Relaxed surfaces of Tl3CrSe3 (P21/m)

Miller indices refer to the conventional cell with roughly a = 8.5 Å, b = 4.0 Å, c = 11.6 Å, beta = 90.3°. A slab's termination, or an adsorbate's site, needn't be the most stable one. Unless it was free, the lattice is the bulk crystal's, which may come from another functional.

A (001) slab (4 Cr, 12 Se and 12 Tl atoms), relaxed in r2SCAN+rVV10:
28
Lattice="3.893 0 0 0 16.7837 0 0 0 23.1166" pbc="T T F"
Tl 0.973 5.354 7.279
Tl 0.973 13.746 7.279
Tl 0.973 1.026 7.372
Tl 0.973 9.417 7.372
Se 2.92 3.197 7.694
Se 2.92 11.589 7.694
Tl 2.92 7.433 9.806
Tl 2.92 15.825 9.806
Cr 2.92 3.198 10.264
Se 0.973 4.886 10.322
Cr 2.92 11.589 10.264
Se 0.973 13.278 10.322
Se 0.973 1.473 10.399
Se 0.973 9.865 10.399
Se 2.92 6.919 12.718
Se 2.92 15.311 12.718
Se 2.92 3.506 12.795
Se 2.92 11.898 12.795
Cr 0.973 5.194 12.853
Cr 0.973 13.586 12.853
Tl 0.973 0.959 13.311
Tl 0.973 9.351 13.311
Se 0.973 5.195 15.423
Se 0.973 13.587 15.423
Tl 2.92 7.366 15.745
Tl 2.92 15.758 15.745
Tl 2.92 3.038 15.837
Tl 2.92 11.43 15.837

A (21-1) slab (16 Cr, 48 Se and 48 Tl atoms), relaxed in r2SCAN+rVV10:
112
Lattice="12.0203 0 0 4.6513 22.4174 0 0 0 25.236" pbc="T T F"
Tl 10.22 10.635 7.201
Tl 12.546 21.844 7.201
Tl 8.856 5.069 7.276
Tl 11.182 16.278 7.276
Se 9.88 7.797 7.416
Se 12.206 19.005 7.416
Se 12.912 9.638 7.871
Se 15.237 20.846 7.871
Tl 10.741 1.688 8.067
Tl 13.066 12.897 8.067
Cr 12.138 7.245 8.383
Cr 14.463 18.454 8.383
Se 11.67 4.737 8.476
Se 2.493 6.456 8.455
Se 13.996 15.946 8.476
Se 4.819 17.665 8.455
Tl 3.586 9.608 8.877
Tl 5.912 20.817 8.877
Se 1.472 1.586 9.106
Cr 2.014 4.089 9.105
Se 3.798 12.795 9.106
Cr 4.339 15.298 9.105
Se 4.523 3.692 9.348
Se 6.849 14.901 9.348
Tl 5.454 6.419 9.375
Tl 7.78 17.628 9.375
Tl 4.313 0.708 9.485
Tl 6.639 11.917 9.485
Tl 7.442 2.49 9.974
Tl 9.768 13.699 9.974
Tl 8.748 8.229 10.118
Tl 11.074 19.438 10.118
Se 8.485 5.267 10.258
Se 10.811 16.476 10.258
Tl 11.693 10.391 10.585
Tl 14.019 21.6 10.585
Se 11.654 7.266 10.792
Se 13.98 18.475 10.792
Cr 10.928 4.766 10.942
Cr 13.253 15.974 10.942
Se 10.459 2.261 11.141
Se 12.784 13.469 11.141
Se 1.295 4.097 11.443
Se 3.62 15.306 11.443
Tl 2.516 7.036 11.518
Tl 4.842 18.245 11.518
Cr 0.838 1.589 11.623
Cr 3.163 12.798 11.623
Se 2.483 10.294 11.754
Se 4.809 21.503 11.754
Tl 5.349 9.373 12.22
Tl 7.675 20.582 12.22
Se 3.306 1.145 12.278
Se 5.632 12.354 12.278
Tl 4.361 3.926 12.364
Tl 6.687 15.135 12.364
Tl 8.528 11.164 12.872
Tl 10.854 22.372 12.872
Se 7.258 2.736 12.958
Tl 7.54 5.717 13.016
Se 9.583 13.945 12.958
Tl 9.866 16.925 13.016
Se 10.406 4.796 13.482
Se 12.732 16.004 13.482
Cr 9.726 2.292 13.613
Cr 12.052 13.5 13.613
Tl 10.373 8.053 13.718
Tl 12.699 19.262 13.718
Se 11.595 10.993 13.793
Se 13.92 22.201 13.793
Se 12.125 1.62 14.095
Se 14.451 12.829 14.095
Cr 13.982 10.324 14.294
Cr 16.308 21.533 14.294
Se 13.256 7.824 14.444
Se 15.581 19.033 14.444
Tl 1.196 4.699 14.651
Tl 3.522 15.907 14.651
Se 4.404 9.823 14.978
Se 6.73 21.032 14.978
Tl 4.141 6.861 15.118
Tl 6.467 18.069 15.118
Tl 3.121 1.391 15.262
Tl 5.447 12.599 15.262
Tl 6.251 3.173 15.751
Tl 8.576 14.381 15.751
Se 6.04 0.189 15.887
Tl 7.435 8.67 15.861
Se 8.366 11.398 15.887
Tl 9.761 19.879 15.861
Se 9.091 2.295 16.13
Cr 10.876 11 16.131
Se 11.417 13.503 16.13
Cr 13.201 22.209 16.131
Tl 9.303 5.482 16.359
Tl 11.629 16.69 16.359
Se 10.396 8.634 16.781
Se 13.24 10.353 16.76
Se 12.722 19.842 16.781
Se 15.565 21.562 16.76
Cr 12.772 7.845 16.853
Cr 15.098 19.053 16.853
Tl 11.843 2.193 17.169
Tl 14.169 13.401 17.169
Se 11.998 5.452 17.365
Se 14.324 16.661 17.365
Se 3.009 7.293 17.82
Se 5.335 18.502 17.82
Tl 2.669 4.454 18.035
Tl 4.033 10.02 17.96
Tl 4.995 15.663 18.035
Tl 6.359 21.229 17.96

A (212) slab (20 Cr, 60 Se and 60 Tl atoms), relaxed in r2SCAN+rVV10 with the first 56 atoms held:
140
Lattice="13.7824 0 0 4.6438 20.9919 0 0 0 28.32" pbc="T T F"
Se 12.93 9.7 11.847
Se 8.36 20.196 11.847
Cr 2.65 1.569 12.106
Cr 11.863 12.065 12.106
Se 1.452 3.835 12.328
Tl 7.402 6.679 12.335
Tl 14.516 6.976 12.303
Se 10.665 14.331 12.328
Tl 16.615 17.175 12.335
Tl 9.947 17.472 12.303
Tl 9.578 1.219 12.402
Tl 5.009 11.715 12.402
Se 8.827 4.082 12.557
Se 4.258 14.577 12.557
Se 4.785 2.554 13.195
Se 13.998 13.05 13.195
Se 12.16 2.8 13.424
Tl 4.033 5.417 13.35
Tl 8.309 10.155 13.45
Tl 15.423 10.452 13.417
Se 7.59 13.296 13.424
Tl 13.246 15.913 13.35
Tl 17.522 20.651 13.45
Tl 10.854 20.948 13.417
Cr 10.962 5.066 13.646
Cr 6.393 15.562 13.646
Se 9.895 7.431 13.905
Se 5.326 17.927 13.905
Se 1.517 1.134 14.415
Se 10.73 11.63 14.415
Cr 14.233 3.5 14.674
Cr 9.663 13.996 14.674
Se 13.035 5.765 14.896
Tl 5.203 8.609 14.903
Tl 12.317 8.907 14.87
Se 8.466 16.261 14.896
Tl 14.416 19.105 14.903
Tl 7.748 19.403 14.87
Tl 7.379 3.149 14.97
Tl 16.592 13.645 14.97
Se 6.628 6.012 15.125
Se 15.841 16.508 15.125
Se 2.585 4.484 15.762
Se 11.798 14.98 15.762
Tl 1.834 7.347 15.918
Tl 11.047 17.843 15.918
Tl 10.679 1.589 16.017
Tl 4.011 1.887 15.985
Se 9.961 4.731 15.992
Tl 6.109 12.085 16.017
Tl 13.224 12.383 15.985
Se 5.391 15.227 15.992
Cr 8.763 6.996 16.214
Cr 4.193 17.492 16.214
Se 7.696 9.361 16.473
Se 16.909 19.857 16.473
Tl 11.893 2.744 7.143
Tl 7.324 13.24 7.143
Se 13.446 0.23 7.245
Tl 9.813 8.007 7.209
Se 8.877 10.726 7.245
Tl 5.243 18.503 7.209
Se 12.093 9.557 8.233
Se 7.524 20.053 8.233
Tl 12.897 6.284 8.373
Tl 8.328 16.78 8.373
Cr 1.504 1.12 8.699
Cr 10.717 11.616 8.699
Se 14.309 3.494 8.774
Se 9.74 13.99 8.774
Se 15.143 7.83 9.327
Se 10.574 18.326 9.327
Tl 7.27 9.875 9.556
Tl 16.484 20.371 9.556
Tl 2.882 4.969 9.75
Cr 14.029 10.091 9.723
Tl 12.095 15.465 9.75
Cr 9.459 20.587 9.723
Se 3.661 1.884 9.76
Tl 9.622 4.698 9.753
Se 12.874 12.38 9.76
Tl 5.053 15.194 9.753
Se 11.038 2.145 9.979
Se 6.469 12.641 9.979
Se 7.033 0.516 10.528
Se 2.464 11.012 10.528
Tl 6.28 3.369 10.693
Tl 3.846 8.47 10.749
Tl 15.493 13.865 10.693
Tl 13.06 18.966 10.749
Tl 10.563 8.23 10.763
Tl 5.994 18.726 10.763
Se 0.529 0.84 10.925
Se 9.742 11.336 10.925
Cr 13.139 3.131 11.069
Cr 8.57 13.627 11.069
Se 12.099 5.506 11.329
Se 7.53 16.002 11.329
Se 13.096 3.06 16.991
Se 8.526 13.555 16.991
Cr 12.055 5.434 17.251
Cr 7.486 15.93 17.251
Se 10.883 7.726 17.395
Se 6.314 18.221 17.395
Tl 7.566 0.095 17.571
Tl 0.849 0.335 17.557
Tl 5.132 5.197 17.627
Tl 2.997 10.591 17.571
Tl 10.062 10.831 17.557
Tl 14.346 15.693 17.627
Se 4.379 8.05 17.792
Se 13.592 18.546 17.792
Se 14.157 6.42 18.341
Se 9.587 16.916 18.341
Tl 8.531 3.596 18.57
Tl 1.79 3.868 18.567
Se 7.751 6.682 18.56
Cr 6.597 8.971 18.597
Tl 3.961 14.092 18.57
Tl 11.004 14.363 18.567
Se 16.964 17.178 18.56
Cr 15.81 19.467 18.597
Tl 13.355 9.186 18.764
Tl 8.786 19.682 18.764
Se 10.052 0.736 18.993
Se 5.483 11.232 18.993
Se 10.885 5.072 19.546
Se 6.316 15.568 19.546
Cr 9.909 7.446 19.621
Cr 5.339 17.942 19.621
Tl 12.297 2.282 19.947
Tl 7.728 12.778 19.947
Se 8.532 9.505 20.087
Se 17.746 20.001 20.087
Tl 1.6 0.558 21.111
Se 11.749 8.336 21.075
Tl 10.813 11.054 21.111
Se 7.18 18.832 21.075
Tl 13.301 5.821 21.177
Tl 8.732 16.317 21.177

A (11-1) slab (16 Cr, 48 Se and 48 Tl atoms), relaxed in r2SCAN+rVV10:
112
Lattice="12.0203 0 0 2.1297 18.3787 0 0 0 27.4823" pbc="T T F"
Tl 9.269 5.312 6.37
Tl 10.333 14.502 6.37
Se 10.677 2.821 7.286
Se 11.742 12.01 7.286
Tl 9.447 0.083 7.676
Tl 10.512 9.272 7.676
Tl 4.617 5.139 7.993
Tl 5.682 14.328 7.993
Cr 0.77 2.301 8.326
Cr 1.835 11.49 8.326
Se 3.226 2.553 8.411
Se 4.291 11.742 8.411
Se 7.405 4.135 8.464
Se 8.47 13.324 8.464
Se 0.218 0.022 8.891
Se 10.542 6.108 8.876
Se 1.283 9.211 8.891
Se 11.607 15.298 8.876
Tl 6.326 1.44 9.054
Tl 7.391 10.63 9.054
Tl 4.213 8.853 9.46
Tl 5.278 18.042 9.46
Cr 9.771 3.73 9.556
Cr 10.836 12.919 9.556
Tl 1.224 6.193 9.794
Tl 2.289 15.382 9.794
Se 12.065 3.204 10.418
Se 13.13 12.393 10.418
Se 9.211 1.372 10.531
Se 10.276 10.562 10.531
Tl 9.075 7.625 10.921
Tl 10.14 16.814 10.921
Tl 6.359 5.212 11.043
Tl 7.424 14.401 11.043
Cr 11.578 0.853 11.29
Tl 3.107 3.404 11.344
Cr 12.643 10.042 11.29
Tl 4.171 12.593 11.344
Se 6.024 2.349 11.931
Se 9.104 4.501 11.912
Se 7.089 11.538 11.931
Se 10.169 13.69 11.912
Se 2.041 0.67 12.028
Se 3.106 9.86 12.028
Se 11.958 7.764 12.237
Se 13.023 16.953 12.237
Cr 8.447 2.197 12.849
Tl 6.064 8.882 12.752
Cr 9.512 11.386 12.849
Tl 7.129 18.071 12.752
Tl 2.782 7.093 13.075
Tl 3.847 16.282 13.075
Tl 11.875 4.746 13.207
Tl 12.94 13.935 13.207
Se 10.83 1.732 13.548
Se 11.895 10.922 13.548
Se 9.036 9.131 13.934
Se 10.101 18.32 13.934
Tl 7.991 6.117 14.275
Tl 9.056 15.307 14.275
Tl 5.064 3.77 14.407
Tl 6.129 12.959 14.407
Cr 11.419 8.666 14.634
Cr 12.484 17.855 14.634
Tl 1.782 1.982 14.73
Tl 2.847 11.171 14.73
Se 7.908 3.1 15.245
Se 8.973 12.289 15.245
Se 4.74 1.003 15.455
Se 5.805 10.193 15.455
Se 10.762 6.363 15.57
Se 1.822 8.514 15.552
Se 11.827 15.552 15.57
Se 2.887 17.703 15.552
Tl 4.74 7.46 16.139
Tl 5.804 16.649 16.139
Cr 7.223 0.821 16.193
Cr 8.288 10.01 16.193
Tl 1.487 5.651 16.439
Tl 2.552 14.841 16.439
Tl 10.792 3.239 16.561
Tl 11.856 12.428 16.561
Se 9.59 0.302 16.952
Se 10.655 9.491 16.952
Se 7.801 7.66 17.064
Se 8.866 16.849 17.064
Tl 6.622 4.67 17.688
Tl 7.687 13.86 17.688
Cr 10.095 7.134 17.926
Cr 11.16 16.323 17.926
Tl 3.633 2.01 18.023
Tl 4.698 11.2 18.023
Tl 0.455 0.234 18.428
Tl 1.52 9.423 18.428
Se 6.564 1.652 18.591
Se 9.325 4.755 18.606
Se 7.628 10.841 18.591
Se 10.39 13.944 18.606
Se 12.461 6.728 19.019
Se 13.526 15.918 19.019
Se 4.62 8.31 19.071
Se 5.685 17.5 19.071
Cr 7.076 8.563 19.156
Cr 8.14 17.752 19.156
Tl 3.229 5.724 19.49
Tl 4.294 14.914 19.49
Tl 9.355 1.591 19.806
Tl 10.419 10.78 19.806
Se 9.189 8.042 20.196
Se 10.254 17.231 20.196
Tl 10.598 5.551 21.112
Tl 11.663 14.74 21.112

A (210) slab (16 Cr, 48 Se and 48 Tl atoms), relaxed in r2SCAN+rVV10 with the first 56 atoms held:
112
Lattice="11.3725 0 0 -0.4142 22.8911 0 0 0 23.6086" pbc="T T F"
Tl 6.737 4.893 10.143
Se 9.786 10.518 10.053
Tl 6.53 16.338 10.143
Se 9.579 21.964 10.053
Se 0.886 7.782 10.169
Se 7.159 7.825 10.21
Se 0.679 19.227 10.169
Se 6.952 19.271 10.21
Tl 9.403 2.193 10.294
Cr 9.746 7.923 10.3
Tl 6.764 10.769 10.286
Tl 9.196 13.639 10.294
Cr 9.539 19.368 10.3
Tl 6.557 22.215 10.286
Tl 3.987 2.382 10.469
Cr 1.005 5.228 10.455
Se 3.592 5.325 10.545
Tl 1.348 10.958 10.461
Tl 3.78 13.827 10.469
Cr 0.798 16.674 10.455
Se 3.385 16.771 10.545
Tl 1.141 22.403 10.461
Se 9.865 5.369 10.586
Tl 4.015 8.258 10.612
Se 9.658 16.815 10.586
Tl 3.808 19.704 10.612
Se 0.965 2.633 10.702
Se 0.758 14.078 10.702
Se 9.786 7.87 12.907
Se 9.579 19.316 12.907
Tl 6.737 2.244 12.997
Se 0.886 5.134 13.023
Tl 6.53 13.69 12.997
Se 0.679 16.579 13.023
Se 7.159 5.177 13.063
Tl 6.764 8.121 13.14
Tl 9.196 10.991 13.147
Se 6.952 16.623 13.063
Tl 6.557 19.567 13.14
Tl 8.989 22.436 13.147
Cr 9.746 5.274 13.153
Cr 9.539 16.72 13.153
Cr 1.005 2.58 13.309
Tl 1.348 8.309 13.315
Tl 3.78 11.179 13.322
Cr 0.798 14.026 13.309
Tl 1.141 19.755 13.315
Tl 3.573 22.625 13.322
Se 3.592 2.677 13.399
Se 9.865 2.721 13.439
Se 3.385 14.123 13.399
Se 9.658 14.167 13.439
Tl 4.015 5.61 13.465
Tl 3.808 17.056 13.465
Se 0.758 11.43 13.555
Se 0.551 22.876 13.555
Tl 6.702 7.701 7.181
Tl 6.495 19.147 7.181
Se 9.989 1.676 7.255
Tl 7.086 2.032 7.304
Se 0.827 10.393 7.285
Se 7.202 10.61 7.288
Se 9.781 13.122 7.255
Tl 6.878 13.478 7.304
Se 0.62 21.838 7.285
Se 6.995 22.056 7.288
Tl 9.492 4.903 7.476
Tl 9.285 16.348 7.476
Tl 1.438 2.195 7.589
Tl 3.977 5.172 7.554
Se 3.548 8.118 7.607
Cr 9.738 10.595 7.635
Tl 3.903 10.965 7.624
Tl 1.231 13.641 7.589
Tl 3.77 16.617 7.554
Se 3.341 19.564 7.607
Cr 9.531 22.041 7.635
Tl 3.695 22.411 7.624
Se 9.875 8.045 7.719
Se 9.668 19.49 7.719
Se 1.009 5.362 7.848
Cr 1.013 7.95 7.778
Se 0.802 16.808 7.848
Cr 0.806 19.395 7.778
Cr 9.738 2.553 15.831
Se 9.742 5.141 15.76
Cr 9.531 13.999 15.831
Se 9.535 16.586 15.76
Se 0.876 2.458 15.889
Se 0.669 13.903 15.889
Se 7.203 2.384 16.001
Tl 9.313 8.308 16.019
Tl 6.642 10.983 15.985
Cr 0.806 11.353 15.973
Se 6.996 13.83 16.001
Tl 9.106 19.753 16.019
Tl 6.434 22.429 15.985
Cr 0.599 22.799 15.973
Tl 6.774 5.331 16.055
Tl 1.259 5.6 16.133
Tl 6.567 16.777 16.055
Tl 1.052 17.046 16.133
Se 9.924 0.11 16.323
Tl 3.666 8.47 16.305
Se 3.342 11.338 16.321
Se 9.717 11.556 16.323
Tl 3.459 19.916 16.305
Se 3.135 22.784 16.321
Tl 4.049 2.801 16.427
Se 0.763 8.826 16.354
Tl 3.842 14.247 16.427
Se 0.556 20.272 16.354

A (310) slab (20 Cr, 60 Se and 60 Tl atoms), relaxed in r2SCAN+rVV10 with the first 44 atoms held:
140
Lattice="11.3725 0 0 -0.4142 28.7595 0 0 0 25.3878" pbc="T T F"
Se 9.786 11.27 10.887
Se 9.579 25.65 10.887
Tl 4.015 8.945 10.986
Tl 3.808 23.324 10.986
Tl 6.764 11.47 11.166
Tl 6.557 25.85 11.166
Tl 1.348 11.62 11.374
Tl 1.141 26 11.374
Tl 9.196 14.281 11.742
Tl 8.989 28.661 11.742
Tl 3.987 0.051 11.951
Tl 3.78 14.431 11.951
Tl 6.737 2.577 12.13
Tl 6.53 16.957 12.13
Se 0.965 0.251 12.229
Se 0.758 14.631 12.229
Cr 1.005 2.844 12.503
Cr 0.798 17.224 12.503
Se 3.592 2.921 12.61
Se 3.385 17.301 12.61
Se 9.865 2.956 12.659
Se 0.886 5.403 12.729
Se 9.658 17.336 12.659
Se 0.679 19.783 12.729
Se 7.159 5.438 12.778
Se 6.952 19.818 12.778
Cr 9.746 5.516 12.885
Cr 9.539 19.895 12.885
Se 9.786 8.109 13.159
Se 9.579 22.488 13.159
Tl 4.015 5.783 13.257
Tl 3.808 20.163 13.257
Tl 6.764 8.308 13.437
Tl 6.557 22.688 13.437
Tl 1.348 8.458 13.645
Tl 1.141 22.838 13.645
Tl 9.196 11.119 14.014
Tl 8.989 25.499 14.014
Tl 3.78 11.269 14.222
Tl 3.573 25.649 14.222
Tl 6.53 13.795 14.402
Tl 6.322 28.174 14.402
Se 0.758 11.469 14.5
Se 0.551 25.849 14.5
Tl 9.555 6.363 7.336
Tl 9.348 20.742 7.336
Tl 3.965 6.508 7.384
Tl 3.758 20.888 7.384
Tl 6.68 9.079 7.515
Tl 6.472 23.458 7.515
Se 1.054 6.666 7.745
Se 0.847 21.045 7.745
Se 3.559 9.398 8.039
Se 3.352 23.778 8.039
Se 9.89 9.274 8.12
Se 9.682 23.653 8.12
Cr 1.03 9.17 8.229
Se 0.828 11.679 8.182
Se 7.205 11.903 8.169
Cr 0.823 23.55 8.229
Se 0.621 26.059 8.182
Se 6.998 26.283 8.169
Cr 9.737 11.813 8.528
Cr 9.529 26.193 8.528
Tl 3.929 12.181 8.61
Se 9.783 14.363 8.618
Tl 3.722 26.56 8.61
Se 9.576 28.743 8.618
Tl 7.08 0.311 8.805
Tl 6.873 14.691 8.805
Tl 1.446 0.377 9.072
Tl 1.238 14.757 9.072
Tl 9.52 3.015 9.497
Tl 9.313 17.395 9.497
Tl 3.944 3.223 9.646
Tl 3.737 17.603 9.646
Tl 6.717 5.742 9.837
Tl 6.51 20.121 9.837
Se 1.005 3.437 9.98
Se 0.798 17.817 9.98
Cr 1.023 6.019 10.241
Cr 0.816 20.399 10.241
Se 3.612 6.116 10.366
Se 9.868 6.126 10.372
Se 3.405 20.496 10.366
Se 9.661 20.505 10.372
Se 7.152 8.617 10.497
Se 6.945 22.996 10.497
Se 0.857 8.556 10.567
Cr 9.721 8.67 10.628
Se 0.65 22.936 10.567
Cr 9.514 23.049 10.628
Cr 0.823 14.07 14.759
Se 9.687 14.183 14.821
Cr 0.616 28.449 14.759
Se 9.48 28.563 14.821
Se 3.392 14.123 14.89
Se 3.185 28.503 14.89
Se 0.883 2.234 15.016
Se 7.139 2.244 15.022
Se 0.676 16.614 15.016
Se 6.932 16.623 15.022
Cr 9.728 2.34 15.147
Cr 9.521 16.72 15.147
Se 9.746 4.923 15.408
Se 9.539 19.302 15.408
Tl 4.034 2.618 15.55
Tl 3.827 16.998 15.55
Tl 6.807 5.136 15.742
Tl 6.6 19.516 15.742
Tl 1.231 5.345 15.891
Tl 1.024 19.724 15.891
Tl 9.306 7.983 16.315
Tl 9.099 22.363 16.315
Tl 3.671 8.049 16.583
Tl 3.464 22.429 16.583
Se 0.761 8.377 16.77
Tl 6.615 10.559 16.778
Se 0.554 22.756 16.77
Tl 6.408 24.939 16.778
Cr 0.808 10.926 16.86
Cr 0.6 25.306 16.86
Se 3.339 10.836 17.219
Se 9.716 11.06 17.206
Cr 9.514 13.569 17.159
Se 3.132 25.216 17.219
Se 9.509 25.44 17.206
Cr 9.307 27.949 17.159
Se 6.985 13.341 17.349
Se 0.655 13.466 17.267
Se 6.778 27.721 17.349
Se 0.448 27.845 17.267
Se 9.698 1.694 17.643
Se 9.49 16.074 17.643
Tl 3.865 13.661 17.873
Tl 3.657 28.041 17.873
Tl 6.786 1.851 18.004
Tl 6.579 16.231 18.004
Tl 1.196 1.997 18.052
Tl 0.989 16.377 18.052

A (11-2) slab (16 Cr, 48 Se and 48 Tl atoms), relaxed in r2SCAN+rVV10:
112
Lattice="13.7824 0 0 4.0567 18.0515 0 0 0 27.1414" pbc="T T F"
Tl 11.447 5.543 6.241
Tl 13.475 14.569 6.241
Se 12.381 3.008 7.599
Se 14.409 12.034 7.599
Tl 10.775 0.465 7.74
Tl 12.803 9.491 7.74
Se 9.143 4.691 7.91
Se 11.171 13.716 7.91
Tl 7.675 2.237 8.344
Tl 9.703 11.263 8.344
Se 12.214 6.388 8.964
Se 14.242 15.414 8.964
Cr 14.074 2.321 9.151
Cr 16.103 11.347 9.151
Cr 11.033 4.15 9.529
Cr 13.062 13.175 9.529
Se 13.119 0.165 9.649
Se 15.147 9.19 9.649
Tl 4.164 4.781 9.741
Tl 6.192 13.807 9.741
Se 2.673 2.286 9.792
Se 4.701 11.312 9.792
Tl 7.657 6.153 9.889
Tl 9.685 15.179 9.889
Se 9.964 1.931 10.428
Se 11.992 10.956 10.428
Tl 14.554 6.229 10.52
Tl 16.583 15.254 10.52
Tl 10.487 8.122 10.575
Tl 12.516 17.148 10.575
Se 6.643 3.451 10.929
Se 8.671 12.476 10.929
Se 12.976 3.431 10.967
Tl 3.979 8.538 10.954
Se 15.005 12.457 10.967
Tl 6.008 17.563 10.954
Tl 5.226 0.89 11.397
Tl 7.254 9.915 11.397
Se 9.94 5.126 11.663
Se 11.969 14.152 11.663
Cr 12.006 1.215 11.771
Cr 14.034 10.24 11.771
Cr 8.762 2.986 12.444
Cr 10.791 12.011 12.444
Tl 1.885 3.419 12.571
Se 12.931 8.072 12.571
Tl 3.913 12.444 12.571
Se 14.96 17.097 12.571
Se 0.402 0.865 13.13
Tl 5.253 4.959 13.134
Se 2.43 9.89 13.13
Tl 7.281 13.985 13.134
Se 7.779 0.831 13.396
Se 9.807 9.857 13.396
Tl 8.363 7.001 13.509
Tl 10.392 16.027 13.509
Tl 12.262 5.126 13.632
Tl 14.29 14.152 13.632
Se 10.818 2.27 13.746
Se 12.847 11.296 13.746
Se 4.413 2.237 14.012
Tl 15.372 7.168 14.008
Se 6.441 11.262 14.012
Tl 17.401 16.193 14.008
Se 7.694 4.055 14.57
Tl 4.958 8.708 14.571
Se 9.722 13.081 14.57
Tl 6.987 17.734 14.571
Cr 9.835 0.116 14.697
Cr 11.863 9.141 14.697
Cr 6.591 1.887 15.371
Cr 8.619 10.912 15.371
Se 10.685 7.001 15.478
Se 12.713 16.027 15.478
Tl 13.371 2.212 15.745
Tl 15.399 11.237 15.745
Tl 2.864 3.59 16.188
Se 7.649 8.696 16.175
Se 13.982 8.676 16.212
Tl 4.892 12.615 16.188
Se 9.678 17.722 16.175
Se 16.011 17.702 16.212
Tl 10.138 4.005 16.566
Tl 6.071 5.898 16.621
Tl 12.167 13.031 16.566
Tl 8.099 14.924 16.621
Se 8.633 1.171 16.713
Se 10.662 10.196 16.713
Se 2.142 0.815 17.35
Tl 12.969 5.974 17.252
Se 4.17 9.841 17.35
Tl 14.997 14.999 17.252
Tl 2.679 7.346 17.401
Tl 4.708 16.372 17.401
Se 5.478 2.937 17.493
Se 7.507 11.962 17.493
Cr 9.592 7.978 17.612
Cr 11.62 17.003 17.612
Cr 4.523 0.78 17.99
Cr 6.551 9.806 17.99
Se 8.411 5.739 18.178
Se 10.44 14.765 18.178
Tl 10.922 0.864 18.797
Tl 12.95 9.89 18.797
Se 11.482 7.436 19.232
Se 13.511 16.462 19.232
Tl 7.822 2.636 19.402
Tl 9.851 11.662 19.402
Se 6.216 0.093 19.542
Se 8.244 9.119 19.542
Tl 9.179 6.584 20.901
Tl 11.207 15.61 20.901

A (100) slab (4 Cr, 12 Se and 12 Tl atoms), relaxed in r2SCAN+rVV10:
28
Lattice="3.893 0 0 0 11.3725 0 0 0 29.327" pbc="T T F"
Tl 2.92 9.83 7.354
Tl 2.92 4.183 7.457
Se 2.92 1.299 7.845
Tl 0.973 6.928 9.048
Cr 0.973 1.289 9.547
Se 0.973 3.876 9.727
Se 0.973 10.13 9.698
Se 2.92 7.399 11.238
Se 2.92 1.122 11.253
Cr 2.92 9.979 11.404
Tl 2.92 4.26 11.903
Se 0.973 9.999 13.112
Tl 0.973 6.977 13.453
Tl 0.973 1.573 13.722
Tl 2.92 9.383 15.605
Tl 2.92 3.981 15.874
Se 2.92 0.959 16.215
Tl 0.973 6.699 17.422
Cr 0.973 0.978 17.923
Se 0.973 3.558 18.089
Se 0.973 9.836 18.075
Se 2.92 0.827 19.631
Se 2.92 7.082 19.598
Cr 2.92 9.669 19.781
Tl 2.92 4.032 20.279
Se 0.973 9.66 21.483
Tl 0.973 6.776 21.867
Tl 0.973 1.129 21.977
